Relaxed structures: amorphous Zn47Ga40Si13 oxide

A learned potential made each cell by melting and quenching, and DFT then relaxed it at 0 K.

A cell of the glass, with its volume free (Ga18O60Si6Zn21), relaxed in r2SCAN+rVV10:
105
Lattice="11.0368 0 0 0 11.0368 0 0 0 11.0368" pbc="T T T"
Ga 1.126 7.965 0.249
O 9.029 5.977 0.271
O 9.882 1.074 0.362
Zn 0.436 2.202 0.699
O 3.096 4.012 0.661
O 1.015 9.715 0.903
Ga 2.535 10.743 0.95
O 6.639 7.212 1.04
Ga 5.333 5.939 1.161
O 9.031 8.926 1.279
Si 6.412 3.03 1.355
Zn 10.28 10.371 1.458
O 5.431 1.754 1.594
Ga 9.615 7.188 1.584
O 1.923 1.346 1.746
O 7.998 2.669 1.714
O 0.405 7.001 1.684
Zn 0.927 5.127 1.818
Zn 3.586 2.726 1.929
O 10.727 3.58 1.868
O 3.879 6.717 1.901
O 5.741 4.337 1.985
Zn 7.33 8.61 2.097
O 3.72 10.261 2.282
Zn 5.485 0.135 2.64
Ga 9.393 3.073 2.985
O 10.756 0.054 3.202
O 6.219 9.522 3.217
O 2.23 5.173 3.285
O 8.859 7.003 3.325
Si 3.274 6.429 3.352
Ga 1.295 1.089 3.509
O 3.667 2.289 3.779
Ga 3.156 9.479 3.847
O 8.419 4.419 3.9
O 2.583 7.76 3.978
O 8.816 1.858 4.216
O 6.039 1.038 4.418
O 0.666 2.517 4.42
Si 9.108 5.821 4.386
O 4.51 5.995 4.378
O 2.155 10.894 4.607
Ga 9.675 0.318 4.654
Zn 1.482 4.232 4.74
Si 4.876 2.132 4.803
O 10.667 5.513 4.77
Zn 5.932 8.775 4.878
O 5.654 3.593 5.071
O 8.287 10.311 5.327
Zn 7.843 3.143 5.36
O 4.177 9.474 5.454
Si 4.8 4.941 5.575
Ga 6.938 0.371 5.986
O 8.577 5.998 5.97
O 3.402 4.309 6.121
O 10.668 0.466 6.213
O 4.362 1.478 6.218
O 6.917 7.993 6.236
Ga 2.977 0.221 6.255
Zn 8.683 8.673 6.328
Zn 0.363 2.264 6.412
Ga 10.295 4.975 6.588
O 9.491 3.306 6.699
O 0.921 4.146 6.663
Zn 3.202 8.255 6.681
O 7.262 2.005 6.843
O 5.488 5.68 6.805
O 10.407 8.682 7.075
O 2.059 1.561 7.344
Ga 7.186 6.217 7.266
Ga 0.366 10.235 7.279
Zn 2.218 5.296 7.411
O 1.809 7.12 7.379
O 2.231 9.922 7.361
Zn 3.524 2.859 7.525
O 6.256 10.627 7.545
Zn 6.151 8.762 7.976
Ga 8.449 3.032 8.188
O 10.273 5.851 8.208
Ga 0.195 7.459 8.221
O 7.322 4.542 8.327
O 4.363 8.154 8.311
Zn 6.152 1.266 8.465
O 7.442 7.43 8.661
O 4.937 2.682 8.8
O 0.231 10.819 9.011
O 2.972 4.715 9.105
Zn 1.833 0.962 9.207
O 8.09 1.461 9.33
Zn 3.237 9.378 9.323
Ga 5.84 4.144 9.419
Zn 9.664 0.414 9.541
Zn 3.827 6.626 9.514
O 9.546 3.593 9.761
Ga 10.24 5.374 10.049
O 10.901 7.593 9.989
O 1.458 2.626 10.105
O 5.354 5.691 10.287
O 3.14 11.019 10.267
Si 2.166 4.072 10.39
Zn 7.479 6.834 10.422
O 2.732 7.881 10.453
O 6.76 3.247 10.797
O 0.913 5.071 10.772
Ga 8.626 2.495 10.951

A cell of the glass, with its volume free (Ga18O58Si5Zn21), relaxed in r2SCAN+rVV10:
102
Lattice="10.8887 0 0 0 10.8887 0 0 0 10.8887" pbc="T T T"
O 2.308 9.446 0.144
O 10.877 2.404 0.277
Zn 6.536 2.669 0.357
O 1.786 4.993 0.378
Zn 3.563 5.79 0.514
O 3.047 2.551 0.744
O 6.896 8.571 0.873
Ga 1.346 3.335 1.078
O 9.802 10.431 1.179
Ga 6.447 10.24 1.339
O 4.555 10.423 1.424
O 8.125 5.683 1.599
O 4.912 6.077 1.71
Zn 6.609 6.971 1.923
O 5.772 2.432 2.014
Zn 9.173 0.791 2.405
Ga 0.079 9.73 2.394
O 1.416 0.127 2.495
Zn 9.552 6.871 2.477
O 0.289 7.943 2.511
Zn 3.947 2.607 2.59
Ga 3.124 10.302 2.596
Zn 8.73 4.283 2.845
O 10.494 5.121 2.904
O 7.224 10.866 2.882
O 8.52 2.411 2.951
O 1.44 3.238 2.988
Ga 6.823 1.795 3.326
Zn 4.159 5.575 3.376
O 2.102 5.81 3.443
O 7.973 7.687 3.362
O 2.925 8.723 3.542
O 3.571 0.925 3.704
Si 0.928 4.657 3.75
Ga 1.48 7.493 3.912
O 9.96 10.328 3.937
O 4.282 3.789 4.082
Zn 8.069 9.425 4.143
Zn 1.578 1.299 4.178
O 7.873 4.609 4.643
O 5.284 6.594 4.585
Zn 7.226 6.48 4.706
O 6.108 1.773 5.012
Ga 4.536 0.779 5.297
O 0.672 4.636 5.311
O 0.268 7.979 5.307
Ga 3.088 9.143 5.416
Ga 0.02 9.806 5.462
O 1.769 10.401 5.514
O 4.687 9.927 5.748
Ga 4.875 3.527 5.789
O 7.551 10.092 5.83
O 0.951 1.964 5.873
O 2.69 7.395 5.859
O 8.717 2.454 6.117
Si 8.062 3.981 6.118
Ga 4.336 6.515 6.114
O 7.548 7.356 6.347
Zn 7.367 0.96 6.366
O 4.003 2.026 6.527
Zn 6.301 8.856 6.512
Ga 10.294 1.683 6.812
O 6.544 3.843 6.775
O 3.972 4.848 6.752
O 10.091 10.708 6.908
Zn 0.073 4.498 7.078
O 8.969 4.937 7.101
Zn 1.013 7.339 7.086
Zn 2.242 2.241 7.252
O 5.004 7.683 7.351
Ga 8.521 6.7 7.694
O 10.033 7.806 7.866
O 6.859 1.225 8.234
O 10.693 2.858 8.158
O 1.182 5.679 8.175
Ga 9.705 9.536 8.328
Zn 3.019 4.903 8.41
O 2.18 8.487 8.529
Zn 6.421 3.156 8.584
Ga 3.941 7.848 8.802
O 2.591 3.085 8.967
O 7.991 9.788 9.023
O 7.596 6.677 9.281
Si 7.679 0.476 9.42
O 9.158 1.153 9.534
O 0.236 9.986 9.474
O 3.62 0.84 9.636
O 3.73 6.23 9.58
O 4.988 9.067 9.681
Ga 9.701 3.059 9.763
Zn 6.811 8.293 9.872
Si 1.32 8.816 9.906
O 5.044 3.137 9.964
O 7.8 3.486 10.038
Ga 0.666 5.808 10.001
Si 3.6 2.387 10.059
O 10.003 4.888 10.059
O 0.54 7.546 10.476
Zn 8.202 5.433 10.595
Ga 3.917 10.236 10.571
Zn 10.702 0.541 10.701
O 6.848 0.575 10.829

A cell of the glass, with its volume free (Ga16O56Si6Zn20), relaxed in r2SCAN+rVV10:
98
Lattice="10.4986 0 0 0 10.4986 0 0 0 10.4986" pbc="T T T"
O 0.569 4.999 0.075
Ga 1.517 1.361 0.502
O 3.361 5.348 0.518
O 8.115 4.145 0.664
O 9.466 9.757 0.651
O 4.135 7.787 0.789
Zn 0.822 8.931 0.844
O 10.311 2.113 0.925
Zn 5.45 9.099 0.959
Ga 10.019 3.937 1.147
O 6.161 6.104 1.121
Si 5.617 1.776 1.161
O 4.773 0.384 1.286
Ga 8.832 0.929 1.265
Ga 8.506 8.286 1.282
Ga 3.326 3.68 1.358
Si 7.525 5.34 1.62
O 8.695 6.482 1.643
O 1.795 10.444 1.608
Ga 2.893 6.768 1.744
O 7.121 1.65 1.79
O 4.928 3.027 1.899
O 1.269 7.411 2.107
O 6.99 9.041 2.068
Zn 3.388 0.005 2.714
O 2.087 3.267 2.652
O 9.897 4.417 2.887
O 6.954 4.819 3.046
O 9.654 8.519 3.016
Zn 5.485 6.105 3.063
O 9.028 0.624 3.248
O 3.604 5.848 3.237
Zn 10.013 6.372 3.253
Zn 7.202 1.585 3.736
O 3.195 8.858 3.791
Ga 6.577 9.227 3.834
Zn 1.326 8.376 3.881
O 5.788 0.33 4.129
Si 2.201 2.563 4.096
Si 9.395 9.744 4.052
O 3.258 1.344 4.161
O 5.808 7.606 4.289
Zn 9.707 3.313 4.413
O 0.752 2.117 4.685
O 1.133 6.53 4.735
Ga 2.667 5.53 4.815
O 8.728 6.302 4.844
Zn 7.447 4.947 4.881
O 7.79 2.844 5.028
O 8.065 9.375 4.964
Ga 4.188 8.052 5.081
O 0.193 9.664 5.07
O 2.769 3.711 5.209
Zn 4.437 0.578 5.508
Zn 7.966 7.66 5.978
O 10.206 4.189 6.112
O 5.947 4.607 6.135
O 3.625 6.565 6.099
Zn 10.327 6.103 6.15
O 4.534 9.325 6.356
Zn 0.855 2.569 6.59
Ga 6.747 2.964 6.564
Zn 3.607 2.972 6.922
Ga 10.475 9.241 6.93
O 5.277 1.829 6.96
O 2.442 1.331 7.095
O 9.645 7.653 7.058
O 6.522 7.282 7.225
Ga 5.045 5.659 7.432
O 1.797 9.209 7.503
Zn 2.485 7.334 7.824
Ga 5.377 8.654 7.848
Zn 9.397 4.109 7.862
O 9.379 10.358 7.865
O 7.799 3.063 8.019
O 3.669 4.461 8.027
Si 2.346 0.126 8.217
O 1.255 5.953 8.293
O 0.431 2.99 8.427
O 6.431 10.031 8.487
O 4.302 7.269 8.606
Ga 5.318 0.981 8.673
Zn 7.592 6.732 8.849
O 3.83 10.393 8.839
Zn 9.894 1.475 8.94
O 9.178 5.699 8.939
Zn 2.029 4.144 9.148
O 6.06 5.359 9.101
Ga 8.215 9.869 9.272
O 1.24 0.443 9.374
Si 0.143 6.208 9.504
Zn 6.973 3.631 9.648
O 8.259 1.12 9.94
O 5.669 2.16 10.035
O 0.209 7.709 9.998
O 7.579 8.264 10.039
Ga 4.844 6.288 10.264
O 2.616 2.713 10.451

A cell of the glass, with its volume free (Ga18O59Si6Zn20), relaxed in r2SCAN+rVV10:
103
Lattice="10.6771 0 0 0 10.6771 0 0 0 10.6771" pbc="T T T"
O 10.592 5.644 -0.001
Si 2.533 8.682 0.091
O 4.132 8.357 0.154
O 10.187 2.964 0.33
O 1.644 7.336 0.303
O 5.135 5.723 0.571
O 7.715 4.49 0.704
Ga 5.293 2.052 0.823
Zn 2.119 2.265 0.771
O 9.023 7.687 0.922
O 6.304 0.534 1.204
O 2.116 9.772 1.204
O 3.692 1.384 1.336
Zn 5.836 8.721 1.333
Ga 0.085 7.011 1.377
O 2.133 4.007 1.497
O 0.481 0.977 1.574
Zn 3.773 4.901 1.582
Si 10.035 2.18 1.752
O 8.582 1.544 1.867
O 5.322 3.431 2.138
Zn 6.61 5.229 2.062
Si 7.376 0.628 2.422
Zn 3.579 10.509 2.356
O 6.36 7.167 2.491
O 0.257 8.556 2.58
Zn 8.146 7.862 2.717
O 0.026 5.908 2.933
O 7.849 9.853 2.921
Ga 0.852 10.264 2.89
O 4.842 9.205 2.959
Zn 1.228 4.358 3.137
O 10.424 2.935 3.166
O 3.736 5.963 3.372
O 6.662 1.481 3.652
Ga 4.882 7.403 3.687
Ga 4.966 2.58 3.772
O 7.562 4.892 3.825
O 2.373 10.651 3.898
O 10.287 0.179 4.187
Zn 0.324 7.459 4.172
O 3.163 3.047 4.298
Zn 9.315 5.475 4.379
O 8.983 7.53 4.436
Zn 9.025 9.499 4.626
Zn 5.107 10.019 4.747
Ga 10.239 1.9 4.804
Ga 3.562 4.851 4.88
O 5.393 4.009 4.98
O 1.654 5.142 5.138
Si 6.598 5.102 5.099
O 5.863 6.551 5.108
O 4.778 1.196 5.201
O 4.176 8.404 5.376
Zn 2.424 9.493 5.471
Ga 6.888 1.37 5.573
O 8.597 2.129 5.585
O 6.947 10.113 5.617
O 1.068 8.187 5.731
Ga 2.921 1.795 5.784
O 1.022 2.362 5.868
O 9.74 4.473 6.011
Ga 0.771 4.132 6.436
O 7.34 4.99 6.529
Zn 2.075 6.754 6.52
O 3.754 5.786 6.571
Ga 5.03 7.288 6.71
O 9.165 9.412 6.719
O 2.517 0.228 6.773
Si 7.554 9.315 6.942
O 6.939 7.82 7.027
Ga 8.456 3.403 7.123
O 6.705 2.254 7.212
O 3.692 2.696 7.352
Zn 10.379 8.159 7.42
Ga 7.641 6.22 8.045
O 0.879 6.876 8.005
Zn 3.361 4.397 8.059
Ga 5.2 1.988 8.216
O 9.418 2.133 8.246
O 1.23 4.194 8.245
O 7.159 10.227 8.216
O 4.481 8.042 8.302
Ga 2.729 0.231 8.582
O 8.553 4.64 8.678
O 5.948 5.867 8.702
Zn 8.704 0.528 8.763
O 4.529 0.402 8.921
O 8.782 7.521 8.899
Zn 0.397 2.62 8.998
Zn 5.558 9.451 9.14
O 1.995 9.371 9.369
O 3.12 5.604 9.47
Ga 1.297 5.924 9.497
O 1.631 1.331 9.685
Ga 4.589 6.741 9.738
O 5.464 2.83 9.85
O 9.446 9.843 10.016
Zn 6.299 4.541 10.073
Si 8.529 8.446 10.232
Ga 9.214 4.49 10.423
O 6.927 8.713 10.434
Zn 0.551 10.504 10.547

A cell of the glass, with its volume free (Ga18O58Si5Zn21), relaxed in r2SCAN+rVV10:
102
Lattice="10.8837 0 0 0 10.8837 0 0 0 10.8837" pbc="T T T"
O 10.735 10.826 0.092
O 6.883 10.463 0.249
O 7.173 2.842 0.312
Zn 5.007 5.604 0.598
Zn 5.159 0.315 0.77
O 8.337 8.078 0.768
O 4.675 9.252 1.132
O 1.351 8.275 1.224
Ga 6.686 8.887 1.181
O 0.952 4.797 1.3
Zn 1.934 6.418 1.329
O 0.769 2.191 1.421
Si 10.727 0.836 1.464
O 9.153 1.272 1.598
Ga 6.311 2.948 1.938
O 4.886 4.089 1.855
O 3.777 6.533 1.856
Zn 3.285 9.055 2.387
O 5.79 1.127 2.452
O 0.322 10.72 2.648
O 3.15 0.186 2.845
Ga 1.06 3.623 2.802
Zn 0.314 8.636 2.898
O 6.884 9.04 3.014
O 8.312 6.197 3.144
Ga 4.03 5.186 3.159
Zn 8.815 2.188 3.321
O 7.296 3.302 3.402
Ga 6.8 10.773 3.615
O 10.182 3.588 3.694
O 2.339 4.725 3.714
O 2.09 8.479 3.719
Ga 1.589 0.447 3.89
Ga 4.358 1.087 3.872
Ga 8.063 7.809 3.875
O 1.599 2.289 4.029
O 9.667 8.773 4.018
O 8.345 0.548 4.306
Ga 9.198 5.124 4.275
O 5.091 5.388 4.629
O 4.408 2.682 4.698
O 5.498 0.033 4.891
Zn 6.102 3.728 4.901
O 10.705 6.029 4.922
Ga 9.599 10.29 5.066
Zn 2.773 3.498 5.223
O 0.16 0.519 5.266
Zn 10.823 2.536 5.308
Ga 2.501 8.849 5.44
O 7.249 7.793 5.539
O 2.562 10.736 5.476
Zn 5.564 6.869 5.648
O 8.102 4.558 5.677
O 4.115 8.294 6.011
Si 0.271 6.664 6.313
O 0.936 8.206 6.272
Zn 6.131 0.784 6.56
O 9.353 2.376 6.556
O 6.659 2.595 6.568
O 1.473 2.797 6.645
Ga 1.762 0.883 6.813
Si 8.084 3.371 6.788
O 9.222 9.839 6.834
O 1.436 5.803 7.096
Zn 8.222 8.071 7.137
O 9.864 6.837 7.328
Ga 5.058 8.767 7.512
O 6.315 10.082 7.558
Zn 9.455 0.826 7.711
O 5.478 6.919 7.742
Zn 10.863 9.245 7.72
O 3.541 4.227 7.838
O 3.291 0.827 7.884
O 0.471 0.316 8.019
Ga 1.673 4.078 8.03
O 8.196 4.027 8.254
Ga 4.398 5.698 8.563
Zn 9.516 5.43 8.653
Zn 1.451 6.709 8.993
O 7.861 8.213 9.038
O 4.155 9.415 9.038
O 8.234 0.869 9.127
Si 3.569 0.059 9.269
O 0.452 4.989 9.299
O 0.584 8.357 9.272
Zn 7.268 10.115 9.278
Zn 3.993 2.943 9.405
O 1.96 2.916 9.645
Zn 0.824 1.255 9.683
Zn 7.128 4.224 9.834
O 5.212 4.541 9.831
O 3.241 6.62 9.767
O 4.52 1.15 10.055
O 10.129 2.579 10.106
O 8.307 5.79 10.151
O 2.29 10.681 10.241
Si 7.754 7.28 10.378
Zn 4.246 8.098 10.525
Ga 8.562 1.714 10.699
Ga 0.56 3.706 10.748
Ga 0.996 9.385 10.692
O 6.108 7.217 10.856

A cell of the glass, with its volume free (Ga16O56Si6Zn20), relaxed in r2SCAN+rVV10:
98
Lattice="10.6659 0 0 0 10.6659 0 0 0 10.6659" pbc="T T T"
Ga 5.586 0.41 0.106
O 2.603 4.242 0.132
Zn 7.813 8.005 0.234
O 9.671 8.356 0.164
O 5.588 4.811 0.314
O 3.754 7.126 0.262
Ga 0.017 9.905 0.331
O 8.081 5.758 0.423
O 4.069 10.113 0.513
O 0.157 5.838 0.668
O 8.187 2.937 0.753
Ga 9.502 4.545 0.803
O 0.354 3 0.92
Ga 9.599 1.746 0.972
Si 1.94 3.355 1.255
O 1.463 8.902 1.302
O 2.686 1.885 1.49
Zn 4.641 8.309 1.457
O 5.746 1.483 1.636
Zn 6.419 3.417 1.618
Zn 10.354 7.261 1.8
O 6.55 8.163 1.764
O 10.37 0.404 1.981
Ga 4.193 1.757 2.605
O 1.904 4.171 2.656
O 9.417 4.298 2.759
Si 1.964 8.782 2.841
O 4.6 3.559 2.857
O 8.892 7.967 3.002
O 3.466 8.226 3.034
Si 7.406 8.659 3.044
O 7.489 10.272 3.007
O 6.868 4.75 3.15
Ga 0.288 3.845 3.516
O 0.847 7.762 3.501
Ga 0.378 0.551 3.69
O 1.913 10.192 3.674
Si 5.45 4.517 3.874
O 4.459 5.78 4.095
Zn 2.666 5.071 4.247
O 0.71 2.208 4.314
O 3.966 1.287 4.372
Zn 8.185 4.023 4.403
Ga 8.101 0.413 4.51
O 6.772 8.247 4.513
Ga 10.04 8.371 4.471
O 9.815 10.213 4.702
O 8.508 2.124 4.777
Zn 4.049 7.493 4.772
O 0.841 4.895 4.923
O 5.807 3.699 5.247
Zn 3.155 10.499 5.368
Ga 4.392 2.6 5.62
O 4.603 9.117 5.656
O 9.67 7.311 5.824
Si 6.213 9.099 5.796
O 6.82 10.617 5.826
O 3.053 3.848 5.91
Zn 1.238 3.056 6.033
O 2.951 6.797 6.305
O 8.986 4.289 6.361
Zn 10.537 5.72 6.357
Zn 9.149 2.254 6.612
O 1.906 9.754 6.606
O 4.402 1.606 7.129
O 6.719 8.366 7.173
O 0.274 1.912 7.325
Ga 2.837 5.228 7.298
Zn 6.183 1.185 7.425
Zn 8.848 8.077 7.385
Ga 2.594 8.268 7.433
O 1.117 4.596 7.653
O 9.521 9.777 7.729
Zn 0.606 10.596 7.827
O 7.891 1.69 7.992
Ga 8.795 4.783 8.14
O 9.354 6.493 8.36
O 4.001 8.842 8.531
O 4.052 4.787 8.589
Zn 4.02 2.764 8.765
Ga 0.735 3.095 8.79
O 1.702 7.333 8.765
Ga 5.732 8.51 8.772
O 7.112 4.541 8.892
Zn 8.348 10.62 8.901
O 2.241 2.145 9.241
O 9.771 3.782 9.405
O 5.6 1.809 9.542
Zn 7.403 2.675 9.597
Zn 0.092 6.822 9.654
O 6.452 7.068 9.679
O 1.355 10.115 9.687
O 6.706 9.812 9.81
Zn 2.623 8.512 10.145
O 9.552 0.597 10.249
Si 6.785 5.544 10.151
Ga 3.875 5.431 10.369
Zn 2.612 0.689 10.496
